Relaxed surfaces of Bi2S3 (P63mc)

Miller indices refer to the conventional cell with roughly a = 4.0 Å, c = 18.8 Å. A slab's termination, or an adsorbate's site, needn't be the most stable one. Unless it was free, the lattice is the bulk crystal's, which may come from another functional.

A (0001) slab (4 Bi and 6 S atoms), relaxed in r2SCAN+rVV10 with the first 4 atoms held:
10
Lattice="4.0167 0 0 -2.0084 3.4786 0 0 0 30.4505" pbc="T T F"
Bi 0 0 12.391
S 0 2.319 13.819
S 0 0 16.632
Bi 2.008 1.16 18.062
S 0 0 7.243
Bi 0 2.319 8.667
S 2.008 1.16 10.531
S 0 2.319 19.921
Bi 0 0 21.785
S 2.008 1.16 23.208

A (10-10) slab (16 Bi and 24 S atoms), relaxed in r2SCAN+rVV10:
40
Lattice="4.0167 0 0 0 18.8037 0 0 0 30.6934" pbc="T T F"
S 0 17.457 7.187
Bi 2.008 16.093 8.062
S 2.008 1.469 8.318
Bi 0 2.793 9.256
S 0 13.933 9.531
S 2.008 17.254 10.441
Bi 2.008 12.345 10.719
S 2.008 4.858 10.828
S 0 1.539 11.592
Bi 0 15.805 11.552
Bi 0 6.448 12.046
S 0 10.784 11.962
Bi 2.008 2.95 12.773
S 2.008 13.915 12.775
S 2.008 7.937 13.32
S 0 17.351 13.993
S 0 4.794 14.051
Bi 0 12.04 14.227
S 2.008 1.382 15.248
Bi 2.008 16.036 15.164
S 2.008 10.784 15.446
Bi 2.008 6.634 15.53
Bi 0 2.638 16.467
S 0 14.196 16.643
S 0 7.95 16.701
S 2.008 17.339 17.373
S 2.008 4.513 17.919
Bi 2.008 12.351 17.921
Bi 0 15.85 18.647
S 0 1.382 18.731
Bi 0 6.403 19.141
S 0 10.941 19.102
S 2.008 14.26 19.865
Bi 2.008 2.943 19.975
S 2.008 7.852 20.253
S 0 4.531 21.162
Bi 0 12.194 21.438
S 2.008 10.871 22.375
Bi 2.008 6.692 22.631
S 0 8.055 23.506

A (21-30) slab (36 Bi and 54 S atoms), relaxed in r2SCAN+rVV10:
90
Lattice="10.6273 0 0 0 18.8037 0 0 0 27.1696" pbc="T T F"
S 0.742 17.433 7.299
S 3.087 1.455 7.688
Bi 2.835 16.034 7.708
S 5.296 14.004 8.132
Bi 5.173 2.842 8.186
S 7.558 17.38 8.43
S 7.641 4.833 8.647
Bi 7.772 12.106 8.762
Bi 9.762 16.122 8.786
S 9.88 1.478 8.853
S 9.843 10.664 9.134
S 1.667 14.169 9.117
Bi 1.459 2.71 9.233
Bi 10.077 6.835 9.293
S 4.002 4.643 9.679
S 1.614 8.115 9.723
Bi 3.885 12.523 9.691
S 3.749 17.313 9.775
Bi 6.128 15.888 9.98
S 6.065 1.481 10.206
Bi 6.238 6.277 10.265
S 6.147 10.819 10.341
Bi 8.459 2.927 10.442
S 8.314 13.906 10.547
S 10.62 4.911 10.96
S 8.464 7.956 11.001
S 10.566 17.33 11.017
Bi 0.022 12.019 11.223
S 2.235 1.473 11.463
Bi 2.163 15.857 11.477
Bi 2.35 6.693 11.731
S 2.272 10.759 11.814
S 4.449 13.91 11.828
Bi 4.494 2.895 11.964
S 4.575 8.009 12.272
S 6.768 4.811 12.372
S 6.789 17.339 12.426
Bi 6.818 12.13 12.574
S 9.115 1.447 12.899
Bi 9.084 15.98 12.891
S 9.116 10.782 13.041
Bi 9.153 6.561 13.115
S 0.708 14.056 13.301
Bi 0.774 2.813 13.378
S 0.802 7.945 13.552
S 2.993 17.347 13.618
Bi 3.021 12.214 13.792
S 3.088 4.654 13.869
S 5.306 1.38 14.129
Bi 5.269 15.963 14.055
Bi 5.338 6.578 14.278
S 5.308 10.849 14.271
Bi 7.605 2.728 14.596
S 7.634 7.937 14.744
S 7.655 14.213 14.797
S 9.848 17.411 14.898
Bi 9.929 12.297 15.205
S 9.974 4.508 15.342
S 1.523 1.357 15.355
Bi 1.446 16.095 15.439
Bi 1.632 6.455 15.692
S 1.561 10.875 15.707
Bi 3.773 2.617 15.947
S 3.857 7.928 16.153
S 3.803 14.313 16.209
S 5.959 17.358 16.168
S 6.109 4.504 16.623
Bi 5.964 12.329 16.727
S 8.276 1.417 16.829
Bi 8.185 15.679 16.905
S 8.358 10.883 16.963
Bi 8.295 6.486 17.19
S 0.047 7.911 17.395
S 2.182 17.517 17.446
Bi 10.537 3.121 17.479
S 10.421 14.045 17.491
Bi 2.337 12.111 17.937
Bi 4.346 16.237 17.877
S 4.579 1.262 18.036
S 2.128 4.768 18.053
S 4.542 10.88 18.316
Bi 6.651 2.704 18.407
Bi 4.661 6.72 18.383
S 6.781 14.235 18.522
S 6.865 7.979 18.74
S 9.127 4.602 19.038
Bi 9.25 12.244 18.983
Bi 0.96 6.632 19.462
S 0.708 10.857 19.482
S 3.054 8.031 19.871

A (10-13) slab (16 Bi and 24 S atoms), relaxed in r2SCAN+rVV10 with the first 23 atoms held:
40
Lattice="4.0167 0 0 2.0084 21.5054 0 0 0 30.8374" pbc="T T F"
S 4.017 9.45 11.792
Bi 4.017 0.229 11.979
Bi 2.008 4.054 12.776
S 2.008 19.359 13.313
S 2.008 1.297 13.898
S 2.008 15.774 13.976
Bi 4.017 13.963 14.297
S 2.008 11.768 14.405
S 4.017 4.74 14.483
Bi 4.017 9.575 14.514
S 2.008 7.762 14.834
Bi 4.017 20.047 15.021
Bi 4.017 2.366 15.818
S 4.017 17.671 16.355
S 2.008 21.114 16.94
S 4.017 14.086 17.017
Bi 2.008 12.275 17.338
S 4.017 10.08 17.447
S 2.008 3.052 17.524
Bi 2.008 7.887 17.556
S 4.017 6.074 17.875
Bi 2.008 18.359 18.063
Bi 2.008 0.678 18.859
S 4.017 1.035 7.414
Bi 2.008 1.8 8.849
S 4.017 21.069 10.278
S 4.017 2.959 11.14
S 4.017 17.48 11.155
Bi 2.008 15.867 11.302
S 4.017 13.361 11.526
Bi 2.008 11.44 11.702
S 4.017 19.453 19.701
S 2.008 12.334 19.904
Bi 4.017 10.365 20.136
S 2.008 8.47 20.328
S 4.017 1.33 20.563
Bi 4.017 5.948 20.554
S 2.008 4.346 20.778
Bi 2.008 20.601 21.991
S 4.017 21.363 23.43
